Relaxed structures: I-42d MgSiAs2(110) on C2/m MgMoO4(110)

1 cell of MgSiAs2(110) on 1 of MgMoO4(110), with [1-1-1] along [1-10]; the film is strained by +4.3% and +1.5% in the plane and −1.7% along its normal. The learned potential PET-MAD placed the film on the substrate, for up to three pairs of terminations. DFT then relaxed up to 6 Å on each side of the interface, with the rest of the substrate held and the rest of the film rigid, and the same atoms of each slab alone.

The interface (22 As, 23 Mg, 12 Mo, 48 O and 11 Si atoms), relaxed in r2SCAN+rVV10:
116
Lattice="6.8867 0 0 1.5586 6.8432 0 0 0 56" pbc="T T F"
O 5.512 4.83 7.345
O 5.163 0.81 7.576
O 7.186 2.544 7.6
O 2.33 0.213 7.837
Mg 5.141 2.883 7.804
O 3.134 3.111 7.775
O 1.417 5.367 7.78
Mg 0.319 0.488 7.972
Mo 5.491 6.407 8.126
Mo 1.557 3.679 8.276
O 5.002 3.067 9.775
O 5.786 6.157 9.834
O 0.619 0.652 9.93
O 1.351 3.63 10.01
Mo 4.761 2.995 11.493
Mo 0.877 0.252 11.601
O 3.998 6.378 11.845
Mg 6.024 6.198 11.869
O 4.911 1.319 11.977
O 3.184 3.532 11.956
Mg 1.202 3.787 12.042
O 8.083 5.842 11.961
O 5.986 4.106 12.297
O 0.892 1.812 12.499
O 6.204 6.262 13.974
O 1.111 3.969 14.175
Mg 5.895 4.287 14.43
O 5.904 2.239 14.539
Mg 1.079 1.882 14.582
O 3.903 4.514 14.636
O 2.18 6.76 14.573
O 3.107 1.673 14.661
Mo 4.679 0.965 14.905
Mo 2.308 5.067 15.045
O 5.858 4.522 16.431
O 4.937 0.556 16.577
O 1.327 2.078 16.598
O 1.966 4.955 16.745
Mo 5.516 4.41 18.13
Mo 1.586 1.669 18.271
O 3.158 0.961 18.514
O 3.92 4.963 18.539
O 0.361 0.395 18.636
Mg 5.186 0.752 18.593
O 5.643 2.718 18.602
Mg 1.929 5.19 18.745
O 6.713 5.509 19
O 1.619 3.215 19.202
O 5.373 0.822 20.677
O 1.838 5.372 20.878
Mg 6.62 5.706 21.148
O 3.808 3.098 21.234
O 6.62 3.656 21.236
Mg 1.782 3.264 21.298
O 1.317 1.286 21.365
O 4.622 5.911 21.389
Mo 5.364 2.397 21.547
Mo 3.021 6.432 21.806
O 6.702 6.077 23.123
O 5.543 2.04 23.231
O 2.125 3.406 23.316
O 2.692 6.256 23.507
Mo 6.417 5.642 24.783
O 6.926 3.958 24.929
Mo 2.188 2.826 24.959
O 3.694 1.979 25.109
Mg 5.827 2.145 25.201
O 4.726 5.765 25.152
O 0.97 1.563 25.317
Mg 2.852 6.413 25.518
O 7.408 6.781 25.84
O 2.474 4.109 26.301
As 5.392 3.18 27.605
Mg 5.773 0.529 27.893
Si 3.263 4.005 27.882
As 2.928 6.339 28.117
As 2.04 2.933 29.598
Mg 6.475 3.9 29.821
Si 2.34 0.578 29.916
As 6.104 6.565 30.033
Mg 3.062 3.974 31.835
As 2.682 6.636 31.781
Si 5.749 0.518 31.913
As 5.515 2.907 32.044
As 6.325 6.341 33.804
Mg 2.321 0.549 33.942
Si 6.515 3.943 33.936
As 1.894 3.199 34.076
As 5.337 3.199 35.852
Mg 5.767 0.549 35.988
Si 3.072 3.942 35.995
As 2.884 6.339 36.127
As 2.102 2.92 37.906
Si 2.293 0.522 38.037
Mg 6.544 3.971 38.043
As 6.117 6.62 38.177
As 2.673 6.621 39.953
Si 5.736 0.52 40.096
Mg 3.103 3.971 40.09
As 5.548 2.917 40.228
As 6.325 6.341 42.007
Mg 2.321 0.549 42.144
Si 6.515 3.943 42.138
As 1.894 3.199 42.278
As 5.344 3.207 44.073
Mg 5.753 0.53 44.201
Si 3.079 3.966 44.173
As 2.888 6.36 44.327
As 2.097 2.937 46.061
Si 2.289 0.546 46.259
Mg 6.547 3.921 46.334
As 6.104 6.583 46.449
Si 5.958 0.984 47.822
Mg 3.425 4.194 47.898
As 2.742 6.838 48.274
As 5.669 3.032 48.672

The slab of C2/m MgMoO4(110) alone (12 Mg, 12 Mo and 48 O atoms), relaxed in r2SCAN+rVV10:
72
Lattice="6.8867 0 0 1.5586 6.8432 0 0 0 32" pbc="T T F"
O 5.512 4.83 6.756
O 5.163 0.81 6.986
O 7.186 2.544 7.011
O 2.33 0.213 7.248
Mg 5.141 2.883 7.215
O 3.134 3.111 7.186
O 1.417 5.367 7.191
Mg 0.319 0.488 7.383
Mo 5.491 6.407 7.536
Mo 1.557 3.679 7.687
O 5.002 3.067 9.186
O 5.786 6.157 9.245
O 0.619 0.652 9.341
O 1.351 3.63 9.42
Mo 4.761 2.995 10.903
Mo 0.877 0.252 11.012
Mg 6.024 6.198 11.28
O 3.998 6.378 11.255
O 4.911 1.319 11.387
O 3.184 3.532 11.366
O 8.083 5.842 11.372
Mg 1.202 3.787 11.453
O 5.986 4.106 11.708
O 0.892 1.812 11.909
O 6.204 6.262 13.384
O 1.111 3.969 13.586
Mg 5.895 4.287 13.841
Mg 1.079 1.882 13.993
O 5.904 2.239 13.95
O 3.903 4.514 14.047
O 2.18 6.76 13.984
O 3.107 1.673 14.072
Mo 4.679 0.965 14.315
Mo 2.308 5.067 14.456
O 5.858 4.522 15.841
O 4.937 0.556 15.988
O 1.327 2.078 16.009
O 1.966 4.955 16.155
Mo 5.516 4.41 17.541
Mo 1.586 1.669 17.682
O 3.158 0.961 17.925
O 3.92 4.963 17.95
O 0.361 0.395 18.047
Mg 5.186 0.752 18.004
O 5.643 2.718 18.013
Mg 1.929 5.19 18.156
O 6.713 5.509 18.411
O 1.619 3.215 18.612
O 5.373 0.822 20.087
O 1.838 5.372 20.289
O 1.342 1.311 20.625
O 6.633 3.639 20.639
Mg 6.627 5.691 20.575
O 4.639 5.935 20.63
Mg 1.805 3.273 20.717
O 3.835 3.098 20.76
Mo 5.399 2.378 20.989
Mo 3.065 6.475 21.101
O 6.463 5.856 22.598
O 5.659 1.967 22.658
O 2.021 3.319 22.762
O 2.818 6.379 22.819
Mo 6.265 5.797 24.331
Mo 2.323 3.066 24.467
Mg 5.94 2.145 24.616
O 3.925 2.413 24.745
O 6.409 4.107 24.821
O 4.693 6.367 24.842
Mg 2.688 6.583 24.792
O 5.966 0.082 25.006
O 1.101 1.816 25.025
O 2.31 4.637 25.261

The strained slab of I-42d MgSiAs2(110) alone (22 As, 11 Mg and 11 Si atoms), relaxed in r2SCAN+rVV10:
44
Lattice="6.8867 0 0 1.5586 6.8432 0 0 0 34.56" pbc="T T F"
As 5.513 3.346 6.65
As 3.143 6.388 7.07
Mg 6.083 0.855 7.402
Si 3.595 4.08 7.528
As 2.078 2.932 8.871
Mg 6.514 4.03 9.002
Si 2.353 0.538 9.061
As 6.172 6.659 9.268
As 2.726 6.659 10.993
Mg 3.104 4.002 11.111
Si 5.792 0.562 11.168
As 5.583 2.962 11.256
As 6.353 6.381 13.046
Mg 2.349 0.589 13.183
Si 6.543 3.983 13.178
As 1.922 3.238 13.317
As 5.365 3.239 15.094
Mg 5.795 0.589 15.229
Si 3.1 3.981 15.236
As 2.912 6.378 15.368
As 2.13 2.959 17.147
Si 2.321 0.561 17.279
Mg 6.572 4.011 17.284
As 6.145 6.66 17.418
As 2.701 6.66 19.195
Si 5.764 0.56 19.337
Mg 3.131 4.01 19.33
As 5.576 2.957 19.469
As 6.353 6.381 21.248
Mg 2.349 0.589 21.385
Si 6.543 3.983 21.38
As 1.922 3.238 21.519
As 5.372 3.247 23.314
Mg 5.781 0.57 23.442
Si 3.107 4.005 23.415
As 2.916 6.399 23.568
As 2.125 2.977 25.302
Si 2.317 0.585 25.5
Mg 6.575 3.961 25.575
As 6.132 6.623 25.69
Si 5.986 1.024 27.063
Mg 3.453 4.233 27.139
As 1.212 0.034 27.515
As 5.697 3.072 27.913
